Relaxed structures: Al0.25Ga0.75As/Al0.0625Ga0.9375As0.75Sb0.25 on GaAs(001)

Each layer is strained to the substrate's lattice, and an alloy is one quasirandom cell.

A superlattice of the two layers (Al9As43Ga39Sb5), relaxed in r2SCAN:
96
Lattice="7.9917 0 0 0 7.9917 0 0 0 34.5837" pbc="T T T"
Ga 0.002 3.997 0.634
Al 7.975 0.001 0.672
Ga 3.993 4.008 0.657
Ga 4.019 7.981 0.693
As 1.992 4.001 2.075
As 5.998 4.001 2.072
As 1.992 7.988 2.079
As 6.003 7.988 2.114
Al 1.998 1.998 3.49
Ga 5.993 2.007 3.511
Al 1.995 5.994 3.497
Ga 5.996 5.986 3.517
As 0.005 2.001 4.92
As 3.99 2.002 4.919
As 0.005 5.991 4.926
As 3.991 5.99 4.92
Ga 3.998 0 6.34
Ga 7.989 0.001 6.342
Ga 3.997 3.997 6.342
Ga 7.991 3.996 6.345
As 1.998 0.004 7.763
As 5.993 0.001 7.763
As 2 3.993 7.76
As 5.992 3.995 7.761
Al 1.997 2.003 9.181
Ga 5.992 2.001 9.182
Ga 1.997 5.99 9.173
Ga 5.994 5.992 9.179
As 0.002 2.001 10.599
As 3.992 2.003 10.599
As 0.001 5.993 10.599
As 3.994 5.99 10.597
Al 0.008 0.002 12.01
Ga 3.991 -0.001 12.01
Ga 3.999 3.997 12.027
Ga 7.987 3.997 12.027
As 1.996 0.001 13.443
As 5.995 7.99 13.408
As 1.999 3.995 13.45
As 5.992 3.997 13.457
Al 1.998 1.997 14.865
Ga 5.988 1.972 14.85
Al 1.998 5.995 14.862
Ga 5.989 6.019 14.853
As 4.002 1.977 16.283
As 7.982 1.972 16.276
As 4.001 6.015 16.281
As 7.983 6.018 16.272
Ga 7.91 3.998 17.646
Ga 4.072 3.997 17.659
Al 0.002 7.986 17.738
Ga 3.991 7.99 17.753
As 5.996 3.999 19.14
Sb 1.991 4.002 19.189
As 1.988 7.988 19.2
As 6 7.987 19.15
Ga 6.003 1.995 20.558
Ga 5.991 5.995 20.575
Ga 1.988 1.915 20.706
Ga 1.995 6.08 20.725
As 4.048 1.984 22.023
As 7.938 1.981 22.07
As 4.046 6.006 22.07
As 7.935 6.01 22.075
Ga 4.094 0.025 23.469
Ga 7.883 -0.001 23.512
Ga 4.075 3.969 23.452
Ga 7.899 3.995 23.487
Sb 2.013 0.019 25.013
As 5.969 0.019 24.996
Sb 2.011 3.971 25.012
As 5.969 3.974 24.989
Ga 5.925 6.003 26.378
Ga 5.985 1.984 26.464
Ga 2.112 5.989 26.591
Ga 1.996 1.997 26.675
As 4.053 1.984 27.996
As 7.926 1.968 27.996
As 4.081 6.012 27.992
Sb 7.947 6.01 27.993
Ga 4.11 3.996 29.385
Ga 4.036 0.006 29.467
Ga 7.872 3.899 29.462
Al 7.973 0.096 29.563
As 2.027 0.025 30.92
Sb 2.016 3.984 30.906
As 5.979 0.02 30.966
As 5.969 3.977 30.96
Ga 5.965 1.998 32.404
Ga 5.991 5.995 32.366
Ga 1.998 6.083 32.415
Ga 2.028 1.922 32.453
As 7.979 1.98 33.818
As 4.007 6.012 33.82
As 7.977 6.016 33.814
As 4.01 1.982 33.869
